Relaxed structures from a DFT study of Mg on Ga's site at the As core of the 90° Shockley partial in GaAs (F-43m)

They can include metastable forms and reference structures, such as a clean host or a free molecule. Learned potentials proposed many of the starting structures, and made any amorphous part.

The defect in the dipole's cell (As288Ga287Mg, charge -1), relaxed in r2SCAN:
576
Lattice="19.6274 -19.6999 0.0151 21.968 19.6999 -0.0305 0 0 16.0337" pbc="T T T"
As 20.424 -16.828 0.017
Ga 22.715 -16 0.013
As 15.675 -13.539 0.018
As 22.619 -13.542 0.009
Ga 17.994 -12.715 0.016
As 17.966 -10.252 0.01
As 10.977 -10.232 0.017
Ga 20.285 -9.437 0.007
As 20.322 -6.977 0.006
As 27.192 -7 -0.003
Ga 22.639 -6.154 0.002
Ga 29.495 -6.215 0.015
Ga 8.596 -6.109 0.018
Ga 15.704 -6.135 0.001
As 29.54 -3.763 0.005
As 8.504 -3.654 0.018
As 22.762 -3.694 0
Ga 3.813 -2.866 0.014
Ga 18.191 -2.866 0
As 18.535 -0.422 0
Ga 1.119 0.414 0.016
As 35.437 2.818 0.017
As 21.144 2.871 -0.005
As 14.36 3.002 -0.01
Ga 23.475 3.707 -0.007
Ga 37.749 3.694 0.002
Ga 16.642 3.752 -0.001
As 30.605 6.107 0.029
As 16.712 6.186 0.005
As 23.585 6.161 -0.003
Ga 19.005 6.993 -0.002
Ga 25.916 6.975 0.002
Ga 32.936 6.982 -0.006
As 12.132 9.409 -0.015
As 19.024 9.438 0.003
As 25.95 9.436 -0.001
Ga 14.428 10.206 0.023
Ga 21.323 10.261 -0.009
Ga 28.275 10.263 0.012
As 21.284 12.712 -0.013
As 28.248 12.727 -0.004
Ga 16.691 13.461 -0.013
Ga 23.585 13.542 -0.013
As 23.479 15.995 -0.023
Ga 18.846 16.8 -0.014
As 3.458 -0.416 0.074
Ga 7.91 0.399 0.058
Ga 30.596 3.616 0.089
As 14.404 12.642 0.064
Ga 31.845 -3.043 0.198
Ga 13.889 0.62 0.269
As 32.356 -0.653 0.652
Ga 11.645 0.61 1.302
As 34.584 -0.629 1.664
Ga 12.179 -6.043 1.944
As 12.242 -3.562 1.852
Ga 24.329 0.426 1.932
As 10.97 2.932 1.895
Ga 8.7 7.007 1.945
As 16.965 -16.832 2.033
Ga 19.265 -15.995 2.024
As 19.165 -13.538 2.017
As 26.042 -13.509 1.989
Ga 14.471 -12.733 2.021
Ga 21.469 -12.72 2.011
As 14.467 -10.25 2.01
As 21.436 -10.263 2.008
As 28.302 -10.262 1.987
Ga 30.612 -9.512 1.999
Ga 9.818 -9.378 2.031
Ga 16.802 -9.427 2.016
Ga 23.737 -9.437 2.007
As 30.602 -7.087 2.004
As 16.841 -6.958 2.019
As 23.766 -6.984 2.005
As 9.829 -6.887 2.018
Ga 26.071 -6.177 1.999
Ga 19.178 -6.149 2.012
As 5.026 -3.668 2.028
As 19.307 -3.689 2.016
As 26.164 -3.72 1.997
Ga 35.089 -3.009 1.981
Ga 21.644 -2.857 2.001
Ga 28.468 -2.934 2.01
Ga 14.685 -2.804 1.979
As 28.784 -0.476 1.95
As 21.974 -0.409 1.984
Ga 17.502 0.413 2.031
Ga 39.295 0.403 2.008
As 4.234 2.87 2.002
As 17.718 2.87 2.003
As 24.64 2.873 1.986
Ga 34.176 3.623 2.033
Ga 20.021 3.7 2.003
Ga 27.015 3.668 1.998
Ga 6.488 3.75 1.962
Ga 13.212 3.821 1.968
As 27.093 6.139 2
As 34.093 6.114 1.983
As 13.27 6.239 2
As 20.13 6.154 2.002
Ga 29.443 6.943 2.042
Ga 15.574 6.986 2.009
Ga 22.438 6.987 2.002
As 15.581 9.421 2.023
As 22.474 9.444 2
As 29.466 9.433 2.015
Ga 17.87 10.247 2.008
Ga 24.789 10.272 2.001
As 17.83 12.692 2.009
As 24.763 12.731 1.997
Ga 20.12 13.517 1.991
Ga 27.08 13.571 2.002
As 20.014 15.96 1.978
Ga 22.288 16.813 1.978
As 21.984 19.269 1.971
Ga 32.886 -6.302 2.11
Ga 7.345 -2.788 2.065
As 15.213 -0.395 2.06
Ga 4.649 0.422 2.067
As 31.724 2.774 2.135
As 32.846 -3.876 2.226
As 7.034 -0.336 2.203
Ga 31.039 0.395 2.434
As 11.757 -0.357 3.633
Mg 35.695 0.425 3.792
Ga 11.192 -2.745 3.913
As 38.149 -0.477 3.939
Ga 27.646 0.406 3.904
Ga 9.857 3.801 3.924
As 9.846 6.233 3.941
As 20.432 -16.831 4.022
Ga 22.722 -16 4.023
As 15.685 -13.52 4.019
As 22.614 -13.548 4.016
Ga 18 -12.706 4.017
Ga 24.904 -12.726 4.008
As 24.862 -10.278 4.008
As 10.98 -10.247 4.029
As 17.975 -10.248 4.015
Ga 27.157 -9.48 3.997
Ga 13.305 -9.379 4.007
Ga 20.292 -9.436 4.012
As 20.329 -6.979 4.011
As 27.157 -7.046 4.003
As 13.324 -6.89 3.984
Ga 29.467 -6.334 4.008
Ga 22.641 -6.152 4.007
Ga 15.681 -6.104 4.021
Ga 8.673 -5.994 4.029
As 29.463 -3.919 3.997
As 22.761 -3.697 4.002
As 36.238 -3.727 4.024
As 15.779 -3.638 4.03
As 8.7 -3.487 4.032
Ga 3.784 -2.877 4.021
Ga 25.075 -2.876 3.997
Ga 18.162 -2.846 4.017
As 3.448 -0.423 4.02
As 25.347 -0.423 3.973
Ga 1.126 0.412 3.999
Ga 14.055 0.398 4.046
Ga 20.874 0.422 4.021
As 28.154 2.828 4.024
As 14.286 2.872 3.956
As 21.157 2.873 4.002
As 35.378 2.942 4.022
As 7.573 2.998 3.99
Ga 16.581 3.685 4.001
Ga 23.49 3.703 3.995
Ga 37.71 3.719 3.988
As 16.682 6.139 4.01
As 23.599 6.164 4
Ga 12.136 7.019 4.002
Ga 18.981 6.964 4.005
Ga 25.931 6.988 4.001
Ga 32.943 6.959 4.012
As 12.13 9.445 4.007
As 19.011 9.415 4.005
As 25.973 9.458 4.001
Ga 14.439 10.202 4.035
Ga 21.31 10.25 4.005
Ga 28.304 10.303 4.011
As 21.273 12.703 4
As 28.308 12.788 4.001
Ga 16.683 13.524 4.012
Ga 23.572 13.532 3.998
As 23.457 15.985 3.99
Ga 18.89 16.817 3.983
As 18.525 -0.404 4.074
Ga 30.586 3.6 4.137
As 30.602 6.094 4.073
As 14.425 12.63 4.073
Ga 31.674 -3.039 4.236
Ga 8.071 0.609 4.29
As 31.169 -0.632 4.767
Ga 10.309 0.601 5.327
As 28.86 -0.622 5.756
Ga 39.276 0.397 5.917
As 10.941 2.924 5.906
As 16.948 -16.837 6.01
Ga 19.254 -16.005 6.022
As 19.157 -13.544 6.023
As 26.041 -13.506 6.025
Ga 14.507 -12.692 6.021
Ga 21.463 -12.727 6.022
As 21.429 -10.269 6.019
As 28.306 -10.262 6
As 14.485 -10.223 6.01
Ga 30.608 -9.484 6.027
Ga 9.818 -9.382 6.033
Ga 16.816 -9.418 6.017
Ga 23.73 -9.446 6.01
As 30.602 -7.056 6.035
As 16.855 -6.958 6.011
As 23.755 -6.995 6.012
As 9.828 -6.892 6.031
Ga 26.06 -6.204 6.009
Ga 19.188 -6.149 6.014
Ga 12.175 -6.045 6.009
As 26.13 -3.757 6.009
As 5.001 -3.698 6.017
As 19.317 -3.694 6.009
As 12.229 -3.558 6.006
Ga 28.43 -3.026 5.982
Ga 21.652 -2.863 6.008
Ga 35.073 -2.911 6.035
Ga 7.306 -2.808 6.016
As 34.782 -0.479 5.952
As 21.988 -0.416 6.016
Ga 24.305 0.438 5.996
As 4.23 2.875 6.015
As 17.697 2.866 6.01
As 24.623 2.883 6.007
Ga 13.231 3.714 5.969
Ga 20.014 3.688 6.003
Ga 26.981 3.698 6
Ga 34.234 3.739 6.034
Ga 6.494 3.754 6.019
As 20.125 6.147 6.007
As 13.257 6.163 5.989
As 27.082 6.16 6.013
As 34.142 6.193 6.031
Ga 8.706 6.999 5.962
Ga 15.555 6.961 6.015
Ga 22.437 6.975 6.003
Ga 29.428 6.972 6.048
As 15.574 9.402 6.035
As 22.471 9.432 6.006
As 29.459 9.452 6.023
Ga 17.867 10.23 6.007
Ga 24.786 10.257 6.005
As 17.835 12.676 6
As 24.753 12.715 6
Ga 20.119 13.522 6.007
Ga 27.067 13.548 5.999
As 20.014 15.97 5.999
Ga 22.29 16.823 5.997
As 22.001 19.283 5.987
Ga 32.897 -6.287 6.087
Ga 14.641 -2.776 6.057
As 6.752 -0.399 6.096
Ga 4.47 0.412 6.059
Ga 17.326 0.422 6.071
As 32.87 -3.859 6.167
As 14.932 -0.327 6.197
As 31.92 2.818 6.157
Ga 32.583 0.425 6.475
As 10.2 -0.384 7.637
Ga 10.815 -2.77 7.914
As 25.507 -0.421 7.935
Ga 27.902 0.418 7.888
Ga 35.912 0.372 7.883
Ga 9.871 3.77 7.925
As 20.427 -16.827 8.029
Ga 22.716 -15.999 8.029
As 15.676 -13.537 8.027
As 22.62 -13.54 8.026
Ga 17.995 -12.714 8.028
Ga 24.902 -12.682 8.017
As 17.967 -10.25 8.026
As 10.977 -10.23 8.047
As 24.876 -10.237 8.016
Ga 13.315 -9.407 8.018
Ga 20.286 -9.436 8.023
Ga 27.181 -9.439 8.004
As 20.323 -6.976 8.023
As 27.201 -6.991 8.015
As 13.355 -6.934 7.993
Ga 22.64 -6.153 8.018
Ga 29.505 -6.201 8.032
Ga 8.595 -6.109 8.036
Ga 15.704 -6.134 8.018
As 36.228 -3.799 8.005
As 8.504 -3.653 8.036
As 15.832 -3.679 8.012
As 22.764 -3.692 8.016
As 29.564 -3.744 8.026
Ga 3.812 -2.866 8.036
Ga 18.191 -2.865 8.017
Ga 25.084 -2.863 8.006
As 18.535 -0.422 8.016
As 38.226 -0.434 7.964
Ga 1.12 0.414 8.05
Ga 20.855 0.423 7.999
As 35.435 2.825 8.014
As 7.628 2.88 8
As 21.144 2.871 8.011
As 28.189 2.858 7.981
As 14.36 3.002 8.006
Ga 23.475 3.707 8.009
Ga 37.75 3.698 8.001
Ga 16.642 3.752 8.015
As 30.604 6.109 8.049
As 9.84 6.204 7.961
As 16.712 6.187 8.02
As 23.585 6.162 8.014
Ga 12.137 6.979 7.991
Ga 19.005 6.994 8.012
Ga 25.916 6.976 8.018
Ga 32.934 6.985 8.027
As 12.133 9.409 8.001
As 19.023 9.44 8.015
As 25.95 9.437 8.016
Ga 14.429 10.206 8.039
Ga 21.322 10.261 8.012
Ga 28.275 10.263 8.028
As 21.284 12.713 8.011
As 28.248 12.728 8.012
Ga 16.69 13.466 8.006
Ga 23.585 13.542 8.007
As 23.478 15.995 8
Ga 18.848 16.803 7.996
As 3.458 -0.416 8.105
Ga 7.909 0.399 8.076
Ga 30.597 3.618 8.095
As 14.405 12.643 8.079
Ga 31.876 -3.014 8.227
Ga 13.889 0.62 8.286
As 32.42 -0.626 8.761
Ga 11.645 0.61 9.319
As 34.714 -0.616 9.774
As 12.242 -3.562 9.87
Ga 24.328 0.426 9.946
As 10.97 2.931 9.911
As 16.977 -16.821 10.031
Ga 19.281 -15.99 10.035
As 19.165 -13.536 10.031
As 26.043 -13.507 10.006
Ga 14.471 -12.746 10.033
Ga 21.47 -12.718 10.027
As 14.465 -10.26 10.028
As 21.436 -10.262 10.024
As 28.304 -10.26 10.004
Ga 30.614 -9.51 10.015
Ga 16.8 -9.433 10.032
Ga 23.738 -9.436 10.023
As 30.605 -7.084 10.021
As 16.84 -6.963 10.036
As 23.767 -6.983 10.021
As 9.828 -6.885 10.037
Ga 19.176 -6.152 10.028
Ga 26.072 -6.176 10.015
Ga 12.179 -6.043 9.962
As 5.028 -3.669 10.047
As 19.305 -3.691 10.032
As 26.165 -3.719 10.012
Ga 35.108 -3.034 10.024
Ga 21.642 -2.858 10.016
Ga 28.469 -2.932 10.024
Ga 14.685 -2.805 9.996
As 28.783 -0.474 9.959
As 21.973 -0.41 9.999
Ga 17.503 0.413 10.047
Ga 39.267 0.423 9.988
As 4.235 2.871 10.018
As 17.718 2.87 10.02
As 24.639 2.872 10.002
Ga 34.163 3.575 10.02
Ga 20.021 3.699 10.019
Ga 27.014 3.669 10.012
Ga 6.489 3.752 9.978
Ga 13.212 3.82 9.985
As 27.091 6.139 10.017
As 34.098 6.08 10.014
As 13.27 6.238 10.016
As 20.129 6.154 10.017
Ga 8.701 7.009 9.961
Ga 15.575 6.984 10.025
Ga 22.438 6.985 10.019
As 15.582 9.418 10.039
As 22.475 9.442 10.019
As 29.464 9.436 10.033
Ga 17.872 10.24 10.023
Ga 24.789 10.271 10.019
As 17.833 12.684 10.022
As 24.764 12.731 10.014
Ga 20.117 13.524 10.013
Ga 27.081 13.571 10.02
As 20.004 15.976 10.001
Ga 22.283 16.815 10
As 21.958 19.271 10.006
Ga 9.816 -9.375 10.053
Ga 32.892 -6.307 10.126
Ga 7.346 -2.787 10.083
As 15.213 -0.396 10.076
Ga 4.652 0.423 10.089
Ga 29.439 6.947 10.057
As 32.857 -3.879 10.248
As 7.036 -0.335 10.223
As 31.708 2.772 10.154
Ga 31.027 0.395 10.472
As 11.758 -0.357 11.649
Ga 11.193 -2.745 11.93
As 38.072 -0.43 11.937
Ga 27.643 0.405 11.917
Ga 35.683 0.415 11.887
Ga 9.857 3.801 11.941
As 20.435 -16.827 12.039
Ga 22.726 -15.998 12.04
As 15.673 -13.545 12.035
As 22.614 -13.547 12.033
Ga 17.995 -12.722 12.034
Ga 24.905 -12.725 12.025
As 10.981 -10.255 12.046
As 17.968 -10.261 12.031
As 24.862 -10.278 12.024
Ga 27.157 -9.482 12.013
Ga 13.305 -9.385 12.024
Ga 20.287 -9.443 12.028
As 20.325 -6.985 12.027
As 27.155 -7.048 12.02
As 13.324 -6.894 12.001
Ga 29.465 -6.338 12.024
Ga 22.637 -6.156 12.022
Ga 15.681 -6.107 12.038
Ga 8.673 -5.991 12.046
As 29.456 -3.923 12.012
As 36.234 -3.771 12.049
As 22.757 -3.7 12.018
As 15.779 -3.64 12.047
As 8.702 -3.486 12.049
Ga 3.784 -2.877 12.038
Ga 25.071 -2.877 12.011
Ga 18.161 -2.847 12.034
As 3.441 -0.422 12.038
As 25.344 -0.424 11.988
Ga 1.119 0.416 12.018
Ga 20.873 0.421 12.038
As 28.151 2.828 12.041
As 14.286 2.871 11.973
As 21.156 2.872 12.019
As 35.413 2.86 12.016
As 7.573 2.998 12.007
Ga 16.581 3.684 12.017
Ga 23.489 3.701 12.011
Ga 37.752 3.693 12
As 16.682 6.138 12.027
As 9.845 6.232 11.957
As 23.598 6.162 12.016
Ga 32.943 6.948 12.027
Ga 12.136 7.016 12.018
Ga 18.982 6.96 12.021
Ga 25.929 6.987 12.018
As 12.128 9.442 12.024
As 19.013 9.41 12.022
As 25.972 9.456 12.018
Ga 21.31 10.25 12.021
Ga 28.302 10.303 12.028
As 21.273 12.705 12.017
As 28.309 12.788 12.018
Ga 16.689 13.48 12.033
Ga 23.574 13.532 12.015
As 23.456 15.985 12.006
Ga 18.849 16.818 11.999
As 18.525 -0.405 12.091
Ga 14.056 0.398 12.063
Ga 30.576 3.614 12.148
As 30.597 6.102 12.089
Ga 14.439 10.191 12.052
As 14.423 12.617 12.091
Ga 31.669 -3.052 12.249
Ga 8.075 0.61 12.306
As 31.14 -0.647 12.768
Ga 10.312 0.602 13.343
As 28.845 -0.628 13.776
As 34.768 -0.482 13.921
As 10.942 2.925 13.923
As 16.953 -16.83 14.042
Ga 19.265 -16.004 14.042
As 19.155 -13.545 14.042
As 26.041 -13.506 14.042
Ga 14.508 -12.705 14.042
Ga 21.462 -12.728 14.039
As 21.427 -10.271 14.036
As 28.306 -10.263 14.017
As 14.484 -10.234 14.025
Ga 30.608 -9.487 14.044
Ga 9.817 -9.38 14.045
Ga 16.815 -9.424 14.034
Ga 23.728 -9.448 14.027
As 16.853 -6.963 14.028
As 23.751 -6.998 14.028
As 9.827 -6.891 14.045
Ga 19.186 -6.152 14.03
Ga 26.055 -6.208 14.025
Ga 12.176 -6.045 14.025
As 26.12 -3.761 14.023
As 5.003 -3.699 14.032
As 19.316 -3.696 14.025
As 12.23 -3.559 14.022
Ga 28.418 -3.034 13.996
Ga 21.651 -2.864 14.025
Ga 35.078 -2.944 14.036
Ga 7.307 -2.807 14.031
As 21.987 -0.418 14.033
Ga 24.305 0.437 14.013
Ga 39.232 0.411 13.966
As 4.231 2.876 14.033
As 17.697 2.866 14.028
As 24.622 2.882 14.025
Ga 13.232 3.714 13.986
Ga 20.014 3.688 14.021
Ga 26.98 3.697 14.018
Ga 6.495 3.754 14.037
As 20.124 6.146 14.026
As 13.257 6.163 14.006
As 27.08 6.159 14.03
As 34.152 6.156 14.031
Ga 8.706 6.998 13.979
Ga 15.555 6.958 14.033
Ga 22.437 6.973 14.02
As 22.472 9.43 14.022
As 29.458 9.453 14.04
Ga 17.87 10.218 14.026
Ga 24.786 10.256 14.022
As 17.841 12.662 14.024
As 24.754 12.714 14.016
Ga 20.117 13.529 14.019
Ga 27.068 13.548 14.015
As 20.004 15.987 14.009
Ga 22.286 16.824 14.01
As 21.968 19.283 13.988
As 30.601 -7.059 14.052
Ga 32.898 -6.296 14.103
Ga 14.642 -2.777 14.073
As 6.755 -0.399 14.109
Ga 4.475 0.413 14.071
Ga 17.326 0.421 14.088
Ga 34.241 3.689 14.068
Ga 29.424 6.974 14.066
As 15.575 9.399 14.053
As 32.865 -3.866 14.179
As 14.933 -0.327 14.214
As 31.909 2.826 14.164
Ga 32.538 0.436 14.439
As 10.201 -0.384 15.653
Ga 10.815 -2.77 15.93
Ga 27.899 0.416 15.915
Ga 35.891 0.358 15.902
Ga 9.871 3.77 15.942
Ga 24.9 -12.684 16.034
As 24.873 -10.241 16.033
Ga 13.315 -9.407 16.032
Ga 27.176 -9.445 16.021
As 13.355 -6.935 16.007
As 36.229 -3.804 16.018
As 15.832 -3.679 16.029
Ga 25.082 -2.865 16.025
As 25.505 -0.423 15.954
As 38.21 -0.437 16.009
Ga 20.856 0.423 16.017
As 7.628 2.879 16.017
As 28.189 2.856 15.998
As 9.839 6.204 15.978
Ga 12.137 6.979 16.008
